Relaxed point defects in Sr4Bi2O9 (P21/c)

Each is one defect in a periodic cell, named by the atoms that it adds and removes. Nearby atoms may have rearranged, and its site needn't be the most stable one. Unless it was free, the lattice is the bulk crystal's, which may come from another functional.

Na in place of one Sr atom (Bi16NaO72Sr31, charge +1), loosely relaxed in r2SCAN:
120
Lattice="0 -11.8341 0 10.4334 -5.9171 0.0003 -0.293 0 15.0061" pbc="T T T"
Sr 0.029 -8.902 0.098
O 9.156 -16.693 0.887
O 9.285 -10.766 0.913
Sr 7.133 -14.885 1.042
O 2.092 -9.606 1.136
Sr 7.251 -8.987 1.115
O 2.013 -3.563 1.153
O 3.808 -13.095 1.428
O 3.721 -7.207 1.363
O 6.936 -12.452 1.549
Sr 1.569 -11.987 1.528
Sr 1.551 -5.976 1.506
O 4.897 -4.086 1.478
O 5.007 -9.955 1.571
O 6.863 -6.616 1.663
O 9.656 -7.654 1.913
O 9.738 -13.553 1.966
Bi 3.492 -8.91 2.504
Bi 3.471 -2.99 2.508
Bi 8.662 -11.905 2.554
Bi 8.621 -5.987 2.551
O 7.576 -16.021 3.269
O 7.667 -10.095 3.299
Sr 5.344 -11.797 3.473
O 0.072 -11.286 3.496
Sr 5.297 -5.857 3.481
O 0.097 -5.333 3.527
O 3.033 -10.681 3.747
O 2.089 -7.754 3.742
O 3.005 -4.766 3.735
O 2.038 -1.797 3.72
O 4.997 -14.244 3.984
O 5.016 -8.285 4.011
Sr 10.215 -14.779 4.144
Sr 10.174 -8.832 4.051
O 7.814 -13.024 4.252
O 7.915 -7.131 4.319
Bi 6.85 -14.862 5.014
Bi 1.61 -11.865 4.971
Bi 6.874 -8.936 5.032
Bi 1.613 -5.969 4.985
O 5.741 -10.547 5.62
O 5.756 -4.663 5.641
O 8.585 -15.414 5.947
Sr 3.435 -8.999 5.928
O 0.169 -7.076 5.929
O 8.609 -9.603 5.952
Sr 3.553 -3.063 6.029
O 0.16 -1.099 5.986
O 1.247 -10.156 6.061
O 1.37 -4.264 6.133
O 3.064 -12.467 6.322
O 3.07 -6.59 6.318
Sr 8.417 -12.03 6.476
Sr 8.388 -5.954 6.551
O 6.273 -13.702 6.654
O 6.389 -7.827 6.723
Na 10.247 -14.892 7.319
Sr 5.035 -11.783 7.526
Sr 5.055 -5.99 7.508
Sr -0.091 -2.958 7.469
O 3.529 -9.869 8.329
Sr 1.609 -11.662 8.376
O 3.939 -3.997 8.399
Sr 1.787 -5.764 8.453
O 7.175 -11.392 8.681
O 6.989 -5.334 8.777
Sr 6.623 -14.71 8.948
Sr 6.892 -8.864 8.95
O 8.952 -7.566 8.915
O 9.881 -16.548 8.976
O 9.299 -13.513 8.957
O 0.344 -7.668 9.021
O 10.017 -10.632 9.103
O 1.572 -2.238 9.088
O 4.441 -13.07 9.433
O 3.942 -7.11 9.403
Bi 8.547 -5.873 10.02
Bi 3.306 -2.847 10.007
Bi 8.629 -11.758 10.108
Bi 3.356 -8.917 10.146
O 2.076 -10.558 10.654
O 2.256 -4.677 10.733
O 5.236 -9.53 10.838
Sr -0.114 -8.96 11.048
O 5.18 -3.478 11.019
Sr 0.016 -2.934 10.957
O 7.228 -13.13 11.128
O 7.091 -7.172 11.125
O 8.109 -9.954 11.192
O 8.092 -16.026 11.338
O 10.083 -6.44 11.517
Sr 4.877 -5.896 11.45
O 10.021 -12.393 11.619
Sr 4.976 -11.96 11.564
O 2.269 -7.816 11.654
O 2.568 -1.729 11.77
Bi 6.702 -14.797 12.507
Bi 1.544 -11.76 12.497
Bi 6.703 -8.838 12.473
Bi 1.493 -5.824 12.465
O 0.464 -4.164 13.095
O 3.338 -11.052 13.23
O 0.473 -10.145 13.184
O 5.102 -7.802 13.253
O 3.289 -5.326 13.337
O 5.279 -13.671 13.5
O 6.44 -10.616 13.482
Sr 8.624 -5.744 13.55
O 6.358 -4.691 13.566
Sr 8.643 -11.797 13.678
O 8.174 -14.222 13.842
O 8.059 -8.154 13.874
Sr 2.894 -8.724 13.995
Sr 3.033 -2.902 14.01
O 0.911 -6.955 14.125
O 1.062 -1.068 14.157
Sr 4.901 -11.77 14.996
Sr 4.961 -5.999 14.986
Sr -0.289 -2.917 14.985

Na in place of one Sr atom (Bi16NaO72Sr31, charge +3), loosely relaxed in r2SCAN:
120
Lattice="0 -11.8341 0 10.4334 -5.9171 0.0003 -0.293 0 15.0061" pbc="T T T"
Sr 10.422 -14.778 0.009
Sr 5.214 -11.719 0.029
O 9.114 -16.638 0.829
Sr 7.113 -14.809 0.942
O 9.244 -10.735 1.015
Sr 7.252 -9 1.008
O 2.027 -9.511 1.167
O 1.923 -3.503 1.206
O 3.783 -13.028 1.429
Sr 1.531 -11.942 1.438
O 3.66 -7.118 1.447
O 4.869 -3.993 1.409
Sr 1.447 -5.948 1.471
O 6.821 -6.642 1.636
O 6.83 -12.407 1.716
O 5.021 -9.894 1.78
O 9.653 -7.591 1.795
O 9.652 -13.526 1.899
Bi 8.588 -5.966 2.448
Bi 3.415 -8.835 2.537
Bi 3.444 -2.939 2.47
Bi 8.606 -11.914 2.619
O 7.601 -15.966 3.195
Sr 5.267 -5.711 3.342
Sr 5.131 -11.852 3.503
O 0.02 -11.29 3.459
O 7.884 -9.918 3.46
O 0.032 -5.402 3.646
O 2.977 -4.785 3.593
O 2.046 -1.65 3.618
O 2.948 -10.542 3.809
Sr 10.289 -8.795 3.827
Sr 10.124 -14.818 3.942
O 1.915 -7.668 3.862
O 4.931 -14.311 3.993
O 4.832 -8.042 4.116
O 7.949 -7.146 4.245
O 7.891 -13.038 4.336
Bi 6.672 -8.794 4.8
Bi 1.538 -11.842 4.949
Bi 6.833 -14.872 4.951
Bi 1.686 -5.795 4.954
O 5.671 -10.431 5.488
O 5.909 -4.78 5.557
O 1.393 -3.977 5.842
O 8.605 -15.318 5.891
O 0.106 -1.18 5.877
O 1.111 -10.132 6.035
Sr 3.336 -9.066 6.006
Sr 3.618 -2.912 6.166
O 3.061 -12.322 6.27
O 2.986 -6.577 6.356
Sr 8.426 -5.903 6.436
O 6.065 -13.85 6.6
Na 7.99 -12.512 6.598
O 6.783 -7.924 6.661
O 0.145 -6.479 6.655
O 9.739 -11.331 7.232
Sr 5.144 -6.061 7.392
Sr -0.098 -2.943 7.444
Sr 5.151 -11.748 7.475
Sr 10.219 -14.751 7.565
O 3.843 -9.93 8.339
O 3.956 -4.091 8.412
Sr 1.831 -11.705 8.524
O 7.195 -11.126 8.57
O 10.114 -11.095 8.623
Sr 2.065 -5.963 8.633
O 7.098 -5.417 8.63
Sr 6.498 -14.86 8.939
O 9.981 -16.677 8.982
O 8.67 -13.677 9.034
O 8.955 -7.712 9.033
O 1.532 -2.322 9.016
Sr 6.695 -8.747 9.069
O 1.531 -8.312 9.097
O 4.315 -13.071 9.321
O 4.316 -7.166 9.379
Bi 8.405 -11.91 10.024
Bi 3.297 -8.851 10.025
Bi 8.558 -5.922 10.01
Bi 3.266 -2.882 9.997
O 2.3 -10.652 10.749
O 2.127 -4.614 10.714
O 5.17 -9.488 10.987
Sr -0.092 -8.917 10.976
O 5.107 -3.492 11.029
Sr -0.036 -2.905 11.009
O 8.047 -15.995 11.244
O 8.124 -10.062 11.159
O 7.116 -7.122 11.206
O 7.062 -12.94 11.327
O 10.075 -12.329 11.321
Sr 4.778 -11.91 11.547
O 10.076 -6.422 11.516
Sr 4.867 -5.958 11.535
O 2.496 -7.614 11.701
O 2.516 -1.736 11.732
Bi 1.49 -5.811 12.446
Bi 6.649 -14.767 12.488
Bi 1.522 -11.737 12.497
Bi 6.668 -8.851 12.486
O 0.486 -10.071 13.106
O 0.355 -4.222 13.068
O 3.273 -11.12 13.401
O 5.161 -7.8 13.421
O 3.235 -5.22 13.354
O 5.255 -13.661 13.55
Sr 8.638 -11.757 13.494
Sr 8.57 -5.75 13.488
O 6.332 -4.668 13.55
O 6.47 -10.548 13.626
O 8.156 -14.185 13.775
O 8.109 -8.174 13.799
Sr 2.889 -8.726 13.926
Sr 3.026 -2.825 14.007
O 0.841 -6.934 14.073
O 0.976 -1.062 14.119
Sr 10.122 -8.848 14.926
Sr 4.896 -5.949 14.974

Na in place of one Sr atom (Bi16NaO72Sr31, atomic moments summing to 0.8 μB), loosely relaxed in r2SCAN:
120
Lattice="0 -11.8341 0 10.4334 -5.9171 0.0003 -0.293 0 15.0061" pbc="T T T"
O 9.204 -16.714 0.871
O 9.213 -10.801 0.875
Sr 7.187 -14.911 1.033
Sr 7.178 -8.988 1.022
O 2.039 -9.525 1.143
O 2.024 -3.617 1.157
O 3.739 -13.094 1.411
O 3.747 -7.17 1.418
Sr 1.529 -11.933 1.489
Sr 1.53 -6.03 1.489
O 6.874 -12.522 1.638
O 4.946 -9.975 1.554
O 6.877 -6.597 1.638
O 4.945 -4.051 1.554
O 9.704 -7.649 1.92
O 9.696 -13.584 1.951
Bi 8.635 -11.919 2.537
Bi 3.468 -8.895 2.51
Bi 8.639 -6 2.536
Bi 3.459 -2.982 2.51
O 7.64 -16.008 3.281
O 7.629 -10.086 3.253
Sr 5.293 -11.766 3.472
O 0.062 -11.255 3.511
Sr 5.302 -5.871 3.481
O 0.079 -5.371 3.515
O 2.056 -7.721 3.745
O 2.033 -1.79 3.723
O 2.996 -10.653 3.759
O 3.02 -4.742 3.757
O 4.978 -14.197 4.012
O 4.985 -8.291 4.011
Sr 10.185 -8.855 4.055
Sr 10.218 -14.742 4.174
O 7.884 -13.02 4.301
O 7.906 -7.124 4.297
Bi 6.852 -14.836 4.968
Bi 1.589 -11.863 4.973
Bi 6.863 -8.945 5.003
Bi 1.61 -5.945 4.983
O 5.709 -10.539 5.597
O 5.792 -4.642 5.602
O 8.603 -9.627 5.904
O 8.588 -15.352 5.987
Sr 3.433 -8.971 5.996
O 0.235 -7.052 6.048
O 1.294 -4.209 6.05
Sr 3.498 -3.067 6.015
O 0.138 -1.114 5.969
O 1.228 -10.154 6.085
O 3.049 -12.463 6.315
O 3.099 -6.527 6.292
Sr 8.396 -5.932 6.547
Sr 8.447 -12.061 6.589
O 6.322 -13.73 6.664
O 6.386 -7.789 6.663
Na 10.286 -14.793 7.501
Sr 5.07 -11.835 7.501
Sr 5.069 -5.918 7.5
Sr -0.147 -2.96 7.501
O 3.817 -9.94 8.337
O 3.754 -4.046 8.34
Sr 1.691 -11.61 8.412
Sr 1.744 -5.904 8.456
O 7.091 -11.206 8.687
O 7.038 -5.309 8.71
O 8.91 -13.516 8.917
O 9.902 -16.618 8.953
Sr 6.705 -14.699 9.006
O 10.002 -10.722 9.034
Sr 6.639 -8.769 8.987
O 1.548 -8.318 9.013
O 8.844 -7.627 8.952
O 1.536 -2.208 9.099
O 4.429 -13.13 9.406
O 4.344 -7.192 9.398
Bi 8.55 -11.807 10.029
Bi 3.285 -8.833 10.031
Bi 8.528 -5.89 10.019
Bi 3.276 -2.891 10
O 2.254 -10.649 10.701
O 2.234 -4.711 10.706
Sr -0.08 -8.928 10.828
Sr -0.046 -2.981 10.947
O 5.159 -9.471 10.99
O 5.154 -3.544 10.992
O 7.143 -13.016 11.244
O 7.118 -7.093 11.244
O 8.082 -15.948 11.257
O 8.105 -10.045 11.279
O 10.076 -12.414 11.492
Sr 4.845 -11.903 11.53
O 10.059 -6.464 11.487
Sr 4.835 -5.964 11.52
O 2.498 -7.661 11.721
O 2.509 -1.749 11.749
Bi 6.671 -14.774 12.492
Bi 1.504 -11.75 12.466
Bi 6.679 -8.853 12.492
Bi 1.5 -5.835 12.467
O 0.441 -10.086 13.052
O 0.435 -4.186 13.082
O 5.192 -13.694 13.448
O 3.264 -11.147 13.364
O 5.193 -7.783 13.448
O 3.262 -5.238 13.366
Sr 8.608 -11.736 13.513
Sr 8.609 -5.804 13.513
O 6.399 -10.574 13.591
O 6.391 -4.665 13.586
O 8.113 -8.217 13.845
O 8.099 -14.143 13.86
Sr 2.952 -8.758 13.969
Sr 2.96 -2.847 13.981
O 0.935 -6.955 14.132
O 0.925 -1.035 14.127
Sr 4.923 -11.835 15.004
Sr -0.294 -8.876 15.004
Sr 10.139 -8.876 15.004
Sr 4.923 -5.918 15.004

Na in place of one Sr atom (Bi16NaO72Sr31, charge +2, atomic moments summing to 0.8 μB), loosely relaxed in r2SCAN:
120
Lattice="0 -11.8341 0 10.4334 -5.9171 0.0003 -0.293 0 15.0061" pbc="T T T"
Sr 0.03 -8.917 0.117
O 9.146 -16.699 0.88
O 9.329 -10.77 0.946
Sr 7.123 -14.893 1.033
O 2.099 -9.613 1.137
Sr 7.264 -8.99 1.136
O 2.001 -3.562 1.166
O 3.817 -13.101 1.425
O 3.704 -7.201 1.378
O 6.945 -12.452 1.531
Sr 1.571 -11.998 1.533
Sr 1.533 -5.976 1.531
O 4.881 -4.09 1.458
O 5.012 -9.942 1.569
O 6.862 -6.622 1.661
O 9.669 -7.652 1.918
O 9.744 -13.554 1.961
Bi 3.49 -8.912 2.509
Bi 8.62 -5.989 2.546
Bi 3.47 -2.995 2.51
Bi 8.657 -11.92 2.556
O 7.56 -16.029 3.258
O 7.675 -10.114 3.307
Sr 5.335 -11.802 3.461
O 0.067 -11.271 3.492
Sr 5.289 -5.863 3.468
O 0.069 -5.394 3.619
O 2.99 -4.774 3.747
O 2.048 -1.8 3.728
O 3.039 -10.674 3.756
O 2.073 -7.746 3.767
O 5.002 -14.249 3.969
Sr 10.19 -8.851 4.044
O 5.006 -8.29 4.018
Sr 10.205 -14.769 4.153
O 7.849 -13.061 4.241
O 7.901 -7.138 4.304
Bi 6.842 -14.877 4.999
Bi 1.603 -11.865 4.966
Bi 6.869 -8.935 5.02
Bi 1.628 -5.981 5.018
O 5.787 -10.577 5.613
O 5.737 -4.663 5.639
O 8.563 -15.452 5.937
Sr 3.438 -9.013 5.939
O 8.61 -9.559 5.956
Sr 3.561 -3.032 6.023
O 0.157 -1.11 5.976
O 1.242 -10.159 6.054
O 0.183 -7.077 6.066
O 1.392 -4.273 6.164
O 3.06 -12.449 6.324
Sr 8.368 -11.971 6.416
O 3.055 -6.617 6.367
Sr 8.371 -5.995 6.518
O 6.263 -13.697 6.63
O 6.358 -7.837 6.71
Na 10.193 -15.021 7.288
Sr 5.03 -11.765 7.526
Sr 5.062 -5.99 7.502
Sr -0.094 -2.961 7.471
O 3.509 -9.865 8.326
Sr 1.617 -11.67 8.386
O 3.937 -4 8.412
Sr 1.843 -5.689 8.464
O 7.193 -11.374 8.66
O 7.005 -5.338 8.772
Sr 6.589 -14.717 8.913
O 9.25 -13.506 8.866
Sr 6.886 -8.815 8.942
O 0.178 -7.619 8.859
O 8.971 -7.54 8.912
O 9.907 -16.496 9.031
O 10.023 -10.659 9.11
O 1.577 -2.254 9.089
O 4.434 -13.057 9.424
O 3.988 -7.12 9.413
Bi 8.558 -5.857 10.025
Bi 3.314 -2.833 10.019
Bi 8.588 -11.688 10.141
Bi 3.391 -8.927 10.153
O 2.088 -10.548 10.662
O 2.261 -4.671 10.745
O 5.268 -9.545 10.822
O 5.193 -3.46 11.017
Sr 0.03 -2.91 10.965
O 7.26 -13.122 11.069
Sr -0.093 -9 11.132
O 8.122 -9.895 11.187
O 7.115 -7.139 11.166
O 8.1 -16.005 11.334
O 10.097 -6.419 11.526
Sr 4.886 -5.882 11.459
O 10.009 -12.42 11.555
Sr 4.985 -11.959 11.566
O 2.241 -7.806 11.603
O 2.582 -1.738 11.783
Bi 6.708 -14.798 12.502
Bi 1.562 -11.767 12.511
Bi 6.707 -8.827 12.49
Bi 1.49 -5.82 12.458
O 0.413 -4.191 13.078
O 3.354 -11.04 13.222
O 0.489 -10.151 13.204
O 5.079 -7.805 13.228
O 3.277 -5.335 13.347
O 5.307 -13.651 13.496
O 6.466 -10.625 13.465
Sr 8.607 -5.751 13.555
O 6.343 -4.684 13.563
Sr 8.668 -11.81 13.7
O 8.204 -14.239 13.808
O 8.043 -8.145 13.908
Sr 2.884 -8.714 13.993
Sr 3.065 -2.909 14.043
O 0.887 -6.966 14.1
O 1.086 -1.081 14.161
Sr 4.902 -11.754 14.995
Sr 4.962 -6.018 14.986
Sr -0.286 -2.915 14.98

Na in place of one Sr atom (Bi32NaO144Sr63, charge -1), relaxed in r2SCAN:
240
Lattice="10.4334 -11.8341 0.0003 -10.4334 -11.8341 -0.0003 -10.1404 0 -15.0063" pbc="T T T"
Sr -10.138 -20.709 -14.981
Sr -4.924 -11.829 -15.004
O -11.352 -16.721 -14.129
O -11.364 -10.792 -14.143
O -0.942 -10.792 -14.141
O -11.37 -4.869 -14.145
Sr -13.407 -14.907 -13.999
Sr -2.974 -14.895 -14.001
Sr -13.402 -8.984 -13.997
Sr -2.966 -8.993 -13.98
O -8.102 -21.365 -13.846
O -8.118 -15.438 -13.838
O -8.12 -9.52 -13.842
O -8.121 -3.605 -13.832
O -6.388 -19.01 -13.576
O -16.822 -13.09 -13.581
O -6.392 -13.09 -13.586
O -6.389 -7.176 -13.58
Sr -8.601 -17.857 -13.505
O -15.648 -15.888 -13.48
O -5.207 -15.884 -13.474
Sr -19.036 -11.941 -13.508
Sr -8.606 -11.939 -13.52
O -15.635 -9.97 -13.463
O -5.205 -9.971 -13.468
Sr -8.604 -6.027 -13.518
O -13.692 -12.52 -13.385
O -3.257 -12.509 -13.375
O -13.696 -6.597 -13.381
O -3.25 -6.606 -13.386
O -10.869 -13.559 -13.09
O -0.439 -13.551 -13.087
O -10.872 -7.637 -13.103
O -10.861 -19.496 -13.042
Bi -6.674 -20.735 -12.481
Bi -11.934 -17.838 -12.465
Bi -6.673 -14.814 -12.488
Bi -11.94 -11.91 -12.48
Bi -1.503 -11.898 -12.467
Bi -6.675 -8.902 -12.487
Bi -11.94 -5.986 -12.483
Bi -6.673 -2.98 -12.484
O -12.953 -16.008 -11.778
O -2.514 -15.992 -11.773
O -12.952 -10.089 -11.767
O -2.514 -10.086 -11.739
Sr -4.837 -17.709 -11.532
O -10.057 -17.194 -11.489
Sr -15.273 -11.796 -11.539
Sr -4.829 -11.785 -11.533
O -10.061 -11.264 -11.507
O 0.365 -11.25 -11.498
Sr -4.837 -5.881 -11.547
O -10.06 -5.352 -11.504
O -8.078 -19.547 -11.256
O -8.101 -13.623 -11.279
O -8.096 -7.709 -11.272
O -8.092 -1.781 -11.269
O -7.122 -22.49 -11.234
O -7.115 -16.577 -11.25
O -7.118 -10.668 -11.243
O -7.124 -4.751 -11.248
O -5.157 -20.144 -10.987
Sr -10.378 -14.765 -10.955
Sr 0.066 -14.752 -10.957
O -15.578 -14.227 -11.011
O -5.144 -14.221 -11.007
Sr -10.38 -8.834 -10.966
O -5.148 -8.311 -11.008
Sr 0.079 -8.827 -10.81
O -12.683 -13.062 -10.735
O -2.244 -13.018 -10.709
O -12.688 -7.128 -10.739
O -2.263 -7.1 -10.711
Bi -8.527 -17.771 -10.016
Bi -13.697 -14.894 -10.017
Bi -3.255 -14.847 -10.017
Bi -8.541 -11.863 -10.027
Bi 1.888 -11.845 -10.017
Bi -13.714 -8.948 -10.018
Bi -3.271 -8.934 -10.001
Bi -8.534 -5.943 -10.024
O -4.324 -16.501 -9.413
O -14.766 -10.605 -9.41
O -4.341 -10.588 -9.403
O -4.389 -4.67 -9.428
O -11.956 -15.538 -9.115
O -1.506 -15.483 -9.124
O -11.954 -9.556 -9.121
Sr -6.686 -20.789 -8.966
O -9.907 -18.869 -8.954
Sr -6.605 -14.916 -8.997
O -10.01 -12.929 -9.04
O 0.437 -12.946 -9.041
O -1.537 -9.453 -9.024
Sr -6.603 -8.977 -8.988
O -9.999 -7.015 -9.038
Sr -6.614 -3.058 -9.001
O -8.824 -16.034 -8.944
O -8.823 -10.136 -8.934
O 1.552 -10.141 -8.906
O -8.821 -4.219 -8.928
O -7.029 -18.344 -8.709
O -7.099 -12.495 -8.683
O 3.345 -12.469 -8.682
O -7.091 -6.564 -8.676
Sr -1.8 -17.859 -8.506
Sr -12.243 -11.941 -8.509
Sr -1.735 -11.84 -8.461
O -3.822 -19.648 -8.362
O -14.259 -13.757 -8.366
O -3.831 -13.741 -8.359
O -3.897 -7.826 -8.357
Sr -1.717 -6.149 -8.432
Sr -5.056 -17.737 -7.491
Sr -10.292 -14.797 -7.508
Sr 0.152 -14.789 -7.497
Sr -5.085 -11.849 -7.515
Sr -10.286 -8.876 -7.503
Na 0.145 -8.876 -7.501
Sr -5.067 -5.903 -7.503
Sr -5.073 -0.014 -7.503
O -6.31 -15.844 -6.647
Sr 2.01 -11.602 -6.574
O -6.318 -9.938 -6.644
O 4.19 -9.926 -6.648
O -6.315 -3.995 -6.64
Sr -8.404 -17.746 -6.545
Sr -8.34 -11.727 -6.5
Sr -8.33 -5.81 -6.497
O -3.041 -17.091 -6.323
O -13.482 -11.188 -6.33
O -3.111 -11.243 -6.297
O -3.052 -5.283 -6.324
O -1.317 -19.45 -6.072
O -1.316 -13.552 -6.062
O -11.753 -13.533 -6.078
O -0.234 -10.717 -6.053
O -1.258 -7.611 -6.099
Sr -3.537 -20.609 -6.018
O -0.13 -16.657 -5.966
Sr -3.535 -14.669 -6.009
O -10.574 -10.736 -5.968
Sr -3.454 -8.797 -6.04
O 1.83 -8.298 -5.98
O -0.143 -4.806 -5.964
Sr -3.526 -2.86 -6.005
O -8.634 -14.103 -5.882
O 1.816 -14.048 -5.891
O -8.619 -8.196 -5.885
O -5.799 -18.997 -5.603
O -5.816 -13.085 -5.593
O 4.683 -13.081 -5.578
O -5.807 -7.147 -5.596
Bi -1.599 -17.722 -4.979
Bi -6.885 -14.739 -4.988
Bi 3.557 -14.691 -4.989
Bi -12.039 -11.809 -4.982
Bi -1.613 -11.815 -4.99
Bi -6.859 -8.804 -4.987
Bi 3.564 -8.817 -5.004
Bi -1.594 -5.907 -4.989
O -7.896 -16.567 -4.297
O 2.543 -16.524 -4.271
O 2.556 -10.651 -4.295
O -7.885 -10.624 -4.267
Sr 0.214 -8.924 -4.195
Sr 0.238 -14.821 -4.051
O -4.996 -15.365 -3.999
Sr -10.206 -14.834 -4.048
O -4.983 -9.442 -4.019
O 5.442 -9.441 -3.998
Sr -10.193 -8.918 -4.04
O -4.996 -3.525 -3.995
O -3.022 -18.917 -3.762
O -3.024 -13.009 -3.756
O -2.062 -10.039 -3.751
O -3.018 -7.095 -3.771
O -3.016 -1.167 -3.758
O -2.044 -21.876 -3.734
O -2.039 -15.963 -3.727
O -2.048 -4.136 -3.737
O -0.079 -18.322 -3.499
Sr -5.311 -17.801 -3.472
O -10.513 -12.399 -3.502
O -0.083 -12.392 -3.517
Sr -5.302 -11.877 -3.475
Sr 5.131 -11.871 -3.459
O -0.072 -6.501 -3.507
Sr -5.3 -5.955 -3.467
O 2.808 -7.666 -3.266
O -7.626 -13.593 -3.233
O 2.813 -13.578 -3.228
O -7.622 -7.662 -3.239
Bi -3.465 -20.684 -2.519
Bi 1.8 -17.676 -2.526
Bi -3.467 -14.771 -2.518
Bi -8.633 -11.765 -2.523
Bi 1.794 -11.747 -2.541
Bi -3.466 -8.851 -2.525
Bi 1.796 -5.854 -2.538
Bi -3.467 -2.938 -2.522
O 0.721 -10.09 -1.964
O 0.729 -16.027 -1.916
O -9.701 -10.114 -1.903
O 0.733 -4.2 -1.918
O -6.883 -17.077 -1.631
O 3.552 -17.065 -1.621
O -6.877 -11.155 -1.625
O 3.544 -11.145 -1.62
Sr -1.534 -17.646 -1.486
O -4.933 -13.702 -1.531
O 5.508 -13.697 -1.526
Sr -1.539 -11.729 -1.501
Sr 8.897 -11.725 -1.488
O -4.938 -7.781 -1.543
O 5.499 -7.78 -1.538
Sr -1.538 -5.811 -1.498
O -3.748 -16.496 -1.42
O -3.752 -10.576 -1.43
O 6.683 -10.576 -1.425
O -3.752 -4.662 -1.425
O -2.02 -20.065 -1.163
O -2.021 -14.148 -1.168
O -2.038 -8.221 -1.16
O -2.019 -2.313 -1.174
Sr -7.166 -14.69 -1.005
Sr 3.267 -14.679 -1.007
Sr -7.172 -8.767 -1.009
Sr 3.259 -8.758 -1.025
O 1.224 -18.794 -0.863
O -9.203 -12.882 -0.861
O 1.212 -12.865 -0.877
O 1.235 -6.96 -0.864
Sr 0 -14.793 0
Sr -5.215 -11.833 -0.001
Sr -0.002 -8.877 -0.025
Sr -5.218 -5.918 0.001
Sr 5.218 -5.922 -0.001
Sr 0 -2.959 0
